Relaxed structures: PbO on GaGeTe

In the stack, the two sheets are strained by up to about 3% to share a cell.

The stack (Ga24Ge24O22Pb22Te24), relaxed in r2SCAN+rVV10:
116
Lattice="12.3058 0 0 -3.8916 13.87 0 0 0 28.5022" pbc="T T F"
Te 2.075 1.165 6.999
Te 6.177 1.166 6.998
Te 10.278 1.165 6.999
Te 0.076 4.633 6.999
Te 4.179 4.633 6.999
Te 8.281 4.633 6.998
Te -1.921 8.101 6.998
Te 2.18 8.101 6.999
Te 6.282 8.1 6.999
Te 0.182 11.568 6.998
Te 4.283 11.568 6.999
Te 8.386 11.568 6.999
Ga 0.031 2.303 8.259
Ga 4.136 2.305 8.259
Ga 8.234 2.305 8.259
Ga 2.134 5.771 8.259
Ga 6.24 5.773 8.259
Ga 10.337 5.773 8.259
Ga 0.135 9.241 8.259
Ga 4.238 9.238 8.259
Ga 8.343 9.24 8.258
Ga -1.86 12.708 8.259
Ga 2.239 12.708 8.259
Ga 6.341 12.705 8.259
Ge 0.04 2.321 10.689
Ge 4.14 2.319 10.687
Ge 8.244 2.321 10.689
Ge 2.144 5.788 10.689
Ge 6.243 5.786 10.688
Ge 10.348 5.788 10.688
Ge 0.145 9.255 10.688
Ge 4.247 9.255 10.689
Ge 8.347 9.254 10.688
Ge -1.855 12.721 10.688
Ge 2.248 12.723 10.688
Ge 6.351 12.723 10.689
Ge 2.101 3.462 11.486
Ge 6.2 3.46 11.486
Ge 10.305 3.464 11.485
Ge 0.103 6.932 11.486
Ge 4.204 6.93 11.486
Ge 8.304 6.928 11.487
Ge -1.899 10.396 11.487
Ge 2.206 10.399 11.487
Ge 6.306 10.397 11.487
Ge 0.204 13.863 11.486
Ge 4.309 13.866 11.486
Ge 8.41 13.865 11.486
Ga 0.005 0.008 13.911
Ga 4.104 0.008 13.912
Ga 8.206 0.008 13.908
Ga 2.109 3.476 13.908
Ga 6.208 3.476 13.91
Ga 10.31 3.477 13.906
Ga 0.109 6.946 13.909
Ga 4.212 6.944 13.91
Ga 8.312 6.944 13.913
Ga -1.89 10.412 13.914
Ga 2.212 10.412 13.912
Ga 6.314 10.412 13.914
Te 6.157 1.14 15.17
Te 10.26 1.149 15.159
Te 2.06 1.151 15.175
Te 0.069 4.613 15.156
Te 4.169 4.617 15.174
Te 8.269 4.605 15.169
Te -1.932 8.075 15.179
Te 2.174 8.079 15.172
Te 6.272 8.082 15.181
Te 0.164 11.545 15.18
Te 4.267 11.55 15.174
Te 8.37 11.55 15.183
Pb 10.766 0.795 19.087
Pb 7.056 2.065 19.08
Pb 3.338 3.317 19.077
Pb -0.374 4.582 19.089
Pb 8.227 5.85 19.08
Pb 4.515 7.103 19.074
Pb 0.802 8.366 19.078
Pb 9.402 9.627 19.076
Pb 5.698 10.884 19.077
Pb 1.985 12.149 19.075
Pb -1.727 13.404 19.077
O 0.315 0.167 20.303
O 6.462 0.171 20.277
O 2.753 1.427 20.279
O 8.907 1.429 20.302
O 5.196 2.691 20.298
O 11.349 2.689 20.286
O 1.487 3.951 20.302
O 7.64 3.955 20.281
O 3.929 5.211 20.277
O 10.077 5.214 20.304
O 0.22 6.475 20.282
O 6.369 6.475 20.3
O 2.661 7.735 20.297
O 8.816 7.738 20.283
O -1.05 8.997 20.301
O 5.105 8.994 20.278
O 1.396 10.257 20.277
O 7.549 10.256 20.301
O -2.315 11.516 20.282
O 3.839 11.516 20.298
O 0.13 12.777 20.299
O 6.28 12.775 20.283
Pb 4.608 0.799 21.5
Pb 0.899 2.059 21.503
Pb 9.493 3.321 21.503
Pb 5.784 4.583 21.501
Pb 2.075 5.843 21.501
Pb -1.637 7.105 21.503
Pb 6.96 8.366 21.501
Pb 3.25 9.626 21.5
Pb -0.46 10.886 21.501
Pb 8.137 12.146 21.503
Pb 4.426 13.408 21.501
